Relaxed structures: LaAl0.75Y0.25O3/NaNb0.75Sb0.25O3 on SrTiO3(001)

Each layer is strained to the substrate's lattice, and an alloy is one ordered cell. In a superlattice, the layers' middles were held while the interfaces relaxed.

A superlattice of the two layers (Al8La11Na13Nb10O72Sb3Y3), relaxed in r2SCAN:
120
Lattice="5.524 0 0 0 5.524 0 -0.0254 0.2103 46.8116" pbc="T T T"
O 4.135 1.339 0.287
O 4.18 4.123 0.298
O 2.407 2.786 1.831
O 0.367 0.068 1.89
La 5.491 2.657 1.896
La 2.753 5.475 1.862
O 3.956 1.002 3.651
O 4.565 3.969 3.696
Al 5.517 0.027 3.946
Y 2.753 2.791 3.97
O 0.938 1.617 4.197
O 1.56 4.593 4.224
La 2.747 0.092 6.03
La -0.001 2.903 6.015
O 5.157 5.51 5.977
O 3.084 2.83 6.097
O 1.377 1.43 7.624
O 1.352 4.21 7.663
Al 5.515 0.07 7.882
Al 2.753 2.832 7.882
O 4.153 1.454 8.101
O 4.128 4.233 8.141
O 2.424 2.832 9.676
La 2.756 5.565 9.749
O 0.339 0.154 9.787
La 5.506 2.758 9.762
O 3.936 1.061 11.562
O 4.568 4.037 11.576
Al 5.51 0.105 11.823
Y 2.748 2.867 11.823
O 0.928 1.697 12.07
O 1.559 4.672 12.085
La 2.74 0.168 13.898
La 5.514 2.976 13.885
O 5.157 5.579 13.86
O 3.071 2.902 13.97
O 1.358 1.511 15.491
O 1.353 4.288 15.495
Al 5.514 0.135 15.735
Al 2.734 2.902 15.754
O 4.135 1.511 15.968
O 4.129 4.293 15.994
O 2.392 2.943 17.538
La 2.77 0.093 17.602
O 0.363 0.177 17.61
La 5.48 2.833 17.609
O 4.015 1.246 19.205
O 4.463 4.19 19.378
Al 5.508 0.202 19.496
Y 2.726 2.929 19.69
O 0.906 1.759 19.866
O 1.411 4.654 19.974
La 0.019 3.226 21.52
Na 2.634 0.359 21.551
O 5.03 0.156 21.785
O 3.16 2.741 21.851
O 1.532 4.5 23.275
O 1.069 1.821 23.392
Nb 5.383 0.337 23.642
Nb 2.729 3.072 23.709
O 4.353 4.064 23.908
O 3.851 1.339 24.072
O 0.385 0.197 25.582
O 2.29 3.086 25.616
Na 2.706 0.118 25.712
Na 5.472 2.895 25.661
O 3.969 1.46 27.187
O 4.251 4.21 27.207
Nb 5.493 0.211 27.494
Sb 2.733 2.978 27.528
O 1.201 1.744 27.791
O 1.511 4.505 27.845
O 5.09 0.144 29.418
O 3.172 2.874 29.424
Na 0.009 3.098 29.449
Na 2.707 0.334 29.458
O 1.174 1.76 31.072
O 1.537 4.519 31.065
Nb 5.498 0.199 31.344
Nb 2.736 2.961 31.344
O 3.936 1.402 31.622
O 4.299 4.162 31.615
O 0.364 0.263 33.278
Na 5.467 2.835 33.272
O 2.327 3.039 33.281
Na 2.764 5.597 33.274
O 3.946 1.417 34.912
O 4.286 4.176 34.916
Nb 5.498 0.202 35.211
Sb 2.736 2.964 35.211
O 1.187 1.752 35.506
O 1.527 4.51 35.509
Na 2.708 0.331 37.148
O 3.146 2.889 37.14
Na 0.006 3.093 37.15
O 5.109 5.665 37.143
O 1.146 1.817 38.789
O 1.569 4.579 38.791
Nb 2.714 2.854 39.05
Nb 0.003 5.613 39.115
O 3.904 1.416 39.363
O 4.322 4.167 39.358
O 0.36 0.306 41.013
Na 5.447 2.77 40.986
O 2.287 3.082 40.981
Na 2.767 5.553 40.982
O 3.931 1.423 42.634
O 4.282 4.185 42.632
Sb 2.72 2.971 42.859
Nb 5.477 0.206 43.019
O 1.198 1.765 43.244
O 1.523 4.507 43.235
Na 2.7 0.298 44.807
O 3.17 2.931 44.79
Na -0.005 3.09 44.815
O 5.151 5.694 44.902
O 1.337 1.58 46.588
Nb 2.684 2.967 46.618
O 1.36 4.379 46.591
Al 5.481 5.721 46.748
